Relaxed structures from a DFT study of Cl on O's site next to interstitial H in ZrO2 (P21/c)

They can include metastable forms and reference structures, such as a clean host or a free molecule. Learned potentials proposed many of the starting structures, and made any amorphous part.

A periodic cell (ClHO95Zr48, charge +2), relaxed in r2SCAN:
145
Lattice="-4.2817 -10.4501 -5.2588 4.2817 -10.4501 5.2588 -11.1779 5.2251 5.2588" pbc="T T T"
Zr -3.315 -10.215 -3.791
O -4.936 -9.14 -2.748
O -4.34 -11.869 -2.559
O -4.48 -6.595 -2.524
O -2.64 -14.867 -1.792
O -2.668 -9.621 -1.791
O -2.632 -4.373 -1.804
Zr -5.678 -10.712 -1.572
Zr -6.054 -5.455 -1.528
Cl -7.993 -10.037 -1.205
Zr -3.748 -13.356 -1.079
Zr -3.779 -8.026 -1.088
O -7.021 -12.48 -1.022
Zr -9.12 -7.832 -0.996
O -7.243 -7.072 -0.869
O -2.082 -17.449 -0.802
O -2.05 -12.234 -0.831
O -12.381 -6.979 -0.824
O -2.06 -6.974 -0.824
O -0.232 -19.621 -0.121
O -5.387 -14.442 -0.094
O -0.245 -14.42 -0.102
O -10.596 -9.157 -0.091
O -5.348 -9.205 -0.121
O -0.247 -9.184 -0.105
O -5.397 -3.963 -0.106
O -0.244 -3.952 -0.117
O -10.554 -3.943 -0.107
O -4.87 -11.748 0.101
O -4.934 -6.493 0.102
O -10.116 -6.441 0.137
O -3.06 -13.945 0.847
O -3.062 -8.687 0.84
O -13.363 -3.453 0.809
O -3.073 -3.469 0.834
O -8.259 -3.434 0.854
O -8.362 -8.5 1.01
Zr -1.339 -18.077 1.098
Zr -6.473 -12.886 1.148
Zr -1.312 -12.854 1.112
Zr -11.679 -7.639 1.142
Zr -6.515 -7.624 1.12
Zr -1.321 -7.63 1.113
Zr -11.624 -2.377 1.093
Zr -6.507 -2.413 1.091
Zr -1.324 -2.402 1.061
Zr -4.27 0.142 1.448
Zr -4.248 -15.473 1.542
Zr 0.907 -15.463 1.525
Zr -9.404 -10.211 1.523
Zr -4.235 -10.225 1.538
Zr 0.906 -10.237 1.53
Zr -4.25 -5.02 1.526
Zr 0.886 -5.015 1.529
Zr -9.419 -4.975 1.563
O -7.635 -11.282 1.702
O -2.519 -16.546 1.81
O -2.508 -11.316 1.792
O -12.789 -6.052 1.79
O -2.516 -6.098 1.811
O -7.641 -6.015 1.764
O -7.639 -0.826 1.786
O -2.447 -0.819 1.844
O -0.683 -14.355 2.53
O -5.842 -14.315 2.527
O -11.007 -9.114 2.538
O -5.839 -9.108 2.504
O -0.674 -9.115 2.525
O -10.996 -3.86 2.532
O -5.843 -3.905 2.529
O -0.702 -3.887 2.534
O -5.723 1.374 2.531
O -10.497 -11.782 2.726
O -5.345 -11.801 2.732
O -0.19 -11.815 2.74
O -5.354 -6.585 2.734
O -5.363 -1.401 2.702
O -10.485 -1.334 2.738
O -5.396 -16.961 2.765
O -10.505 -6.571 2.754
O -0.192 -6.589 2.757
O -8.699 -14.805 3.444
O -3.53 -14.85 3.489
O -8.688 -9.646 3.471
O -3.515 -9.597 3.454
O 1.637 -9.6 3.477
O -8.679 -4.372 3.474
O -3.513 -4.365 3.464
O -8.65 0.872 3.457
Zr -6.993 -15.843 3.737
Zr -12.062 -10.683 3.739
Zr -6.924 -10.661 3.718
Zr -1.775 -10.677 3.711
Zr -6.95 -5.473 3.72
Zr -1.769 -5.492 3.739
Zr -12.074 -5.442 3.749
Zr -12.063 -0.212 3.722
Zr -6.934 -0.207 3.722
H -2.41 -2.841 3.811
Zr 0.471 -13.303 4.149
Zr -9.851 -13.25 4.141
Zr -4.817 -2.885 4.144
Zr -9.839 2.404 4.146
Zr -4.69 -13.275 4.164
Zr -9.847 -8.07 4.152
Zr -4.696 -8.059 4.156
Zr 0.463 -8.072 4.173
Zr -9.849 -2.822 4.164
O -8.081 -12.216 4.394
O -2.94 -12.219 4.425
O 2.201 -12.199 4.433
O -8.098 -7.013 4.404
O -2.947 -6.997 4.439
O -8.099 -1.747 4.418
O -6.264 -9.189 5.137
O -1.111 -9.211 5.147
O -6.295 -3.977 5.137
O -10.926 3.972 5.346
O -10.932 -11.722 5.365
O -5.774 -11.707 5.361
O -0.617 -11.728 5.353
O -10.926 -6.495 5.378
O -5.788 -6.496 5.361
O -0.628 -6.523 5.396
O -10.931 -1.262 5.375
O -5.787 -1.283 5.352
O -9.104 -8.698 6.087
O -3.943 -8.693 6.09
O -9.11 -3.465 6.09
O -3.964 -3.441 6.068
O -9.131 1.768 6.112
O 1.196 -8.73 6.168
Zr -7.364 -7.626 6.357
Zr -2.216 -7.623 6.374
Zr -7.382 -2.381 6.365
Zr -5.12 -10.23 6.779
Zr -5.141 -5.011 6.773
O -8.532 -11.31 7.054
O -8.531 -6.082 7.053
O -3.397 -6.069 7.052
O -8.549 -0.863 7.067
O -6.695 -9.1 7.772
O -6.713 -3.867 7.764
O -6.211 -6.566 7.988
Zr -7.788 -5.435 8.981

A periodic cell (ClHO95Zr48), relaxed in r2SCAN:
145
Lattice="-4.2817 -10.4501 -5.2588 4.2817 -10.4501 5.2588 -11.1779 5.2251 5.2588" pbc="T T T"
Zr -3.358 -10.225 -3.737
O -4.976 -9.147 -2.758
O -4.495 -11.779 -2.538
O -4.524 -6.633 -2.545
O -2.655 -14.812 -1.807
O -7.776 -9.558 -1.819
O -2.646 -9.608 -1.805
O -2.864 -4.61 -1.734
Zr -6.067 -10.687 -1.499
Zr -6.101 -5.521 -1.547
Zr -3.832 -13.284 -1.114
Zr -8.987 -8.069 -1.102
Zr -3.825 -8.076 -1.107
O -2.053 -7.049 -0.852
O -2.078 -17.446 -0.84
O -2.09 -12.199 -0.836
O -12.37 -6.979 -0.832
O -7.254 -6.995 -0.806
O -7.276 -12.152 -0.724
O -0.16 -19.576 -0.105
O -5.405 -14.413 -0.125
O -0.254 -14.406 -0.112
O -10.544 -9.178 -0.112
O -5.398 -9.186 -0.102
O -0.235 -9.194 -0.117
O -10.545 -3.954 -0.111
O -5.499 -4.023 -0.092
O -0.222 -3.995 -0.1
O -4.911 -11.725 0.113
O -10.058 -6.49 0.118
O -4.907 -6.508 0.102
O -3.083 -3.424 0.704
O -3.087 -13.935 0.81
O -8.219 -8.711 0.835
O -3.076 -8.703 0.829
O -13.347 -3.457 0.845
O -8.248 -3.462 0.845
Zr -1.339 -18.095 1.091
Zr -6.497 -12.837 1.123
Zr -1.355 -12.84 1.072
Zr -11.64 -7.621 1.099
Zr -6.485 -7.615 1.114
Zr -1.33 -7.635 1.099
Zr -11.615 -2.388 1.116
Zr -6.527 -2.385 1.139
Zr -1.338 -2.31 1.092
Zr -4.268 -15.46 1.518
Zr 0.891 -15.485 1.528
Zr -9.401 -10.229 1.545
Zr -4.256 -10.23 1.528
Zr 0.945 -10.219 1.483
Zr -9.408 -5.014 1.535
Zr -4.234 -4.995 1.515
Zr 0.889 -4.994 1.513
Zr -4.237 0.192 1.54
O -2.557 -16.584 1.798
O -7.676 -11.323 1.85
O -2.523 -11.311 1.793
O -12.809 -6.086 1.803
O -7.662 -6.077 1.805
O -2.505 -6.069 1.77
O -7.678 -0.856 1.804
O -2.666 -1.057 2.016
O -0.78 -14.366 2.5
O -5.829 -14.333 2.518
O -10.979 -9.095 2.522
O -5.829 -9.096 2.524
O -0.674 -9.111 2.511
O -10.978 -3.881 2.521
O -5.822 -3.877 2.518
O -0.687 -3.839 2.497
O -5.817 1.331 2.502
O -5.351 -17.033 2.742
O -0.213 -11.835 2.732
O -10.493 -6.57 2.746
O -5.329 -6.554 2.729
O -0.198 -6.566 2.738
O -10.498 -11.762 2.755
O -5.339 -11.793 2.75
O -10.515 -1.339 2.751
O -5.377 -1.345 2.758
O 1.646 -9.605 3.41
O -3.479 -4.315 3.405
O -8.639 0.881 3.445
O -8.649 -14.8 3.457
O -3.526 -14.835 3.453
O -8.667 -9.6 3.481
O -3.509 -9.589 3.454
O -8.668 -4.372 3.481
Cl 2.513 -12.748 3.607
Zr -6.923 -15.894 3.732
Zr -12.088 -10.662 3.731
Zr -6.907 -10.65 3.747
Zr -1.777 -10.664 3.718
Zr -12.07 -5.446 3.728
Zr -6.926 -5.442 3.74
Zr -1.765 -5.437 3.716
Zr -12.122 -0.235 3.744
Zr -6.926 -0.208 3.735
Zr 0.189 -13.402 4.128
Zr 0.459 -8.071 4.146
Zr -9.838 2.401 4.145
Zr -4.685 -13.287 4.156
Zr -9.789 -13.233 4.158
Zr -9.838 -8.059 4.162
Zr -4.688 -8.041 4.154
Zr -9.845 -2.814 4.154
Zr -4.686 -2.823 4.165
O -2.932 -12.223 4.426
O -8.073 -7.026 4.395
O -2.946 -6.959 4.417
O -8.099 -1.744 4.418
O -8.071 -12.185 4.453
O -6.265 -9.161 5.15
O -1.109 -9.205 5.135
O -6.262 -3.944 5.145
H 2.402 -10.998 5.275
O -0.627 -11.765 5.363
O -10.941 -11.71 5.371
O -5.762 -11.704 5.376
O -10.936 -6.495 5.363
O -5.763 -6.486 5.35
O -0.625 -6.505 5.363
O -10.955 -1.271 5.365
O -5.785 -1.256 5.385
O -10.867 3.93 5.362
O -9.125 -8.674 6.126
O -3.932 -8.696 6.067
O 1.219 -8.748 6.063
O -3.929 -3.494 6.075
O -9.146 -3.37 6.098
O -9.085 1.747 6.076
Zr -7.37 -7.585 6.365
Zr -2.201 -7.621 6.354
Zr -7.365 -2.362 6.355
Zr -5.129 -10.209 6.784
O -8.39 -5.847 6.822
Zr -5.118 -5.011 6.777
O -8.527 -11.283 7.045
O -3.372 -6.084 7.052
O -8.529 -0.829 7.054
O -6.667 -9.119 7.763
O -6.66 -3.808 7.783
O -6.16 -6.534 7.979
Zr -7.714 -5.278 8.978

A periodic cell (ClHO95Zr48, charge -1, net moment 1 μB), relaxed in r2SCAN:
145
Lattice="-4.2817 -10.4501 -5.2588 4.2817 -10.4501 5.2588 -11.1779 5.2251 5.2588" pbc="T T T"
Zr -3.376 -10.232 -3.746
O -4.939 -9.064 -2.736
O -4.391 -11.763 -2.537
O -4.495 -6.56 -2.516
O -7.807 -9.595 -1.922
O -2.609 -14.827 -1.788
O -2.624 -9.585 -1.812
O -2.689 -4.459 -1.781
Zr -6.074 -10.755 -1.562
Zr -6.052 -5.425 -1.531
Zr -3.801 -13.282 -1.114
Zr -8.969 -8.06 -1.106
Zr -3.835 -8.069 -1.12
O -2.053 -17.444 -0.864
O -2.065 -12.203 -0.837
O -12.37 -6.995 -0.837
O -7.229 -6.979 -0.849
O -2.072 -7.007 -0.837
O -7.403 -11.991 -0.616
O -0.189 -19.616 -0.134
O -5.417 -14.362 -0.133
O -0.238 -14.401 -0.107
O -10.538 -9.189 -0.082
O -5.41 -9.218 -0.132
O -0.246 -9.193 -0.115
O -10.546 -3.962 -0.11
O -5.393 -3.953 -0.118
O -0.207 -4.025 -0.1
O -4.938 -11.731 0.081
O -10.052 -6.501 0.109
O -4.914 -6.496 0.11
O -3.087 -13.893 0.82
O -8.198 -8.739 0.787
O -3.093 -8.698 0.821
O -13.355 -3.475 0.833
O -8.227 -3.477 0.826
O -3.077 -3.449 0.79
Cl -2.225 -0.309 0.989
Zr -1.383 -18.046 1.1
Zr -6.507 -12.819 1.123
Zr -1.332 -12.836 1.096
Zr -11.639 -7.627 1.101
Zr -6.482 -7.625 1.087
Zr -1.347 -7.625 1.099
Zr -1.257 -2.549 1.093
Zr -11.634 -2.396 1.107
Zr -6.487 -2.389 1.089
Zr 0.895 -15.467 1.533
Zr -4.26 -15.433 1.519
Zr -9.404 -10.238 1.539
Zr -4.27 -10.227 1.513
Zr 0.9 -10.228 1.527
Zr 0.945 -5.053 1.527
Zr -9.401 -5.011 1.526
Zr -4.26 -4.991 1.516
Zr -4.533 0.384 1.522
O -2.48 -16.44 1.775
O -2.527 -11.31 1.787
O -12.796 -6.074 1.784
O -7.671 -6.108 1.798
O -2.514 -6.066 1.787
O -7.656 -0.847 1.795
O -7.707 -11.346 1.904
O -5.834 -14.32 2.521
O -0.672 -14.307 2.515
O -10.975 -9.109 2.525
O -5.844 -9.099 2.507
O -0.682 -9.107 2.503
O -10.972 -3.89 2.517
O -5.837 -3.877 2.502
O -0.599 -3.933 2.524
O -6.029 1.415 2.603
O -5.326 -16.991 2.74
O -5.348 -11.783 2.737
O -0.19 -11.785 2.726
O -10.491 -6.578 2.741
O -5.343 -6.561 2.733
O -0.196 -6.574 2.733
H -2.287 -2.069 2.669
O -10.505 -1.36 2.743
O -5.352 -1.337 2.736
O -10.486 -11.801 2.755
O -3.528 -9.579 3.434
O -3.503 -4.315 3.433
O -8.65 -14.8 3.453
O -3.512 -14.8 3.456
O -8.659 -9.565 3.465
O 1.624 -9.61 3.486
O -8.657 -4.373 3.454
O -8.702 0.822 3.478
Zr -6.92 -15.897 3.732
Zr -12.05 -10.668 3.745
Zr -1.785 -10.669 3.711
Zr -12.076 -5.44 3.719
Zr -6.919 -5.445 3.726
Zr -1.778 -5.424 3.725
Zr -12.087 -0.246 3.724
Zr -6.928 -10.665 3.756
Zr -6.94 -0.227 3.756
Zr 0.498 -13.277 4.12
Zr -9.84 2.395 4.149
Zr -9.833 -13.283 4.163
Zr -4.695 -13.278 4.157
O 2.344 -12.428 4.2
Zr -4.695 -8.052 4.156
Zr -9.838 -8.047 4.167
Zr 0.462 -8.031 4.157
Zr -9.846 -2.84 4.159
Zr -4.685 -2.806 4.163
O -2.975 -12.194 4.424
O -8.101 -6.972 4.437
O -2.991 -6.927 4.426
O -8.123 -1.766 4.439
O -8.102 -12.183 4.469
O -1.237 -9.133 5.096
O -6.26 -3.944 5.131
O -6.279 -9.168 5.152
O -0.666 -11.683 5.347
O -0.662 -6.424 5.338
O -10.881 3.924 5.349
O -10.939 -11.709 5.381
O -5.773 -11.71 5.377
O -10.931 -6.487 5.37
O -5.788 -6.479 5.366
O -10.935 -1.3 5.375
O -5.818 -1.268 5.394
O -9.109 -8.682 6.115
O -3.961 -8.689 6.078
O 1.019 -8.423 6.129
O -9.11 -3.465 6.095
O -3.932 -3.496 6.069
O -9.092 1.747 6.095
Zr -2.215 -7.572 6.348
Zr -7.365 -7.608 6.376
Zr -7.357 -2.412 6.368
Zr -5.121 -10.217 6.792
Zr -5.129 -5.002 6.783
O -8.511 -6.03 7.028
O -8.535 -11.31 7.056
O -3.39 -6.066 7.075
O -8.506 -0.866 7.064
O -6.716 -9.106 7.78
O -6.699 -3.891 7.77
O -6.2 -6.571 7.987
Zr -7.803 -5.47 8.999
